Relaxed structures: Ga2PbBr6

In Ga2PbBr6, a fraction x of the Ga atoms was replaced by Al. Every composition used one cell of 9 atoms with 2 of these sites, and the atoms and the lattice relaxed.

Ga2PbBr6 (R3), relaxed in rev-vdW-DF2 (VASP):
{"group": "R3", "cell": {"a": 6.873, "c": 21.958}, "sites": [["Br", "9b", 0.0005, 0.329, 0.4268], ["Br", "9b", 0.0057, 0.6698, 0.9058], ["Ga", "3a", 0, 0, 0.2783], ["Ga", "3a", 0, 0, 0.3874], ["Pb", "3a", 0, 0, 0]]}

Ga2PbBr6 (R3), relaxed in optPBE-vdW (VASP):
{"group": "R3", "cell": {"a": 6.989, "c": 22.323}, "sites": [["Br", "9b", 0.0077, 0.3395, 0.0923], ["Br", "9b", 0.0092, 0.672, 0.9069], ["Ga", "3a", 0, 0, 0.2788], ["Ga", "3a", 0, 0, 0.3869], ["Pb", "3a", 0, 0, 0]]}

Ga2PbBr6 (R3), relaxed in LDA (SIESTA):
{"group": "R3", "cell": {"a": 6.572, "c": 21.014}, "sites": [["Br", "9b", 0.0001, 0.3224, 0.2359], ["Br", "9b", 0.0097, 0.6693, 0.0982], ["Ga", "3a", 0, 0, 0.6111], ["Ga", "3a", 0, 0, 0.7236], ["Pb", "3a", 0, 0, 0.9998]]}

AlGaPbBr6 (R3), relaxed in rev-vdW-DF2 (VASP):
{"group": "R3", "cell": {"a": 6.858, "c": 22.143}, "sites": [["Al", "3a", 0, 0, 0.7296], ["Br", "9b", 0.003, 0.6739, 0.7599], ["Br", "9b", 0.0063, 0.3384, 0.2391], ["Ga", "3a", 0, 0, 0.619], ["Pb", "3a", 0, 0, 0.991]]}

AlGaPbBr6 (R3), relaxed in optPBE-vdW (VASP):
{"group": "R3", "cell": {"a": 6.973, "c": 22.523}, "sites": [["Al", "3a", 0, 0, 0.7294], ["Br", "9b", 0.0008, 0.326, 0.5736], ["Br", "9b", 0.0044, 0.6786, 0.7589], ["Ga", "3a", 0, 0, 0.62], ["Pb", "3a", 0, 0, 0.99]]}

AlGaPbBr6 (R3), relaxed in LDA (SIESTA):
{"group": "R3", "cell": {"a": 6.566, "c": 21.175}, "sites": [["Al", "3a", 0, 0, 0.2692], ["Br", "9b", 0.0042, 0.6622, 0.2362], ["Br", "9b", 0.0122, 0.3427, 0.4316], ["Ga", "3a", 0, 0, 0.3836], ["Pb", "3a", 0, 0, 0.0071]]}

Al2PbBr6 (R3), relaxed in rev-vdW-DF2 (VASP):
{"group": "R3", "cell": {"a": 6.819, "c": 22.308}, "sites": [["Al", "3a", 0, 0, 0.6112], ["Al", "3a", 0, 0, 0.7232], ["Br", "9b", 0.0018, 0.3278, 0.5731], ["Br", "9b", 0.0038, 0.6623, 0.4277], ["Pb", "3a", 0, 0, 0.0001]]}

Al2PbBr6 (R3), relaxed in optPBE-vdW (VASP):
{"group": "R3", "cell": {"a": 6.931, "c": 22.649}, "sites": [["Al", "3a", 0, 0, 0.6119], ["Al", "3a", 0, 0, 0.7224], ["Br", "9b", 0.0035, 0.3251, 0.5742], ["Br", "9b", 0.0063, 0.6599, 0.4265], ["Pb", "3a", 0, 0, 0.0001]]}
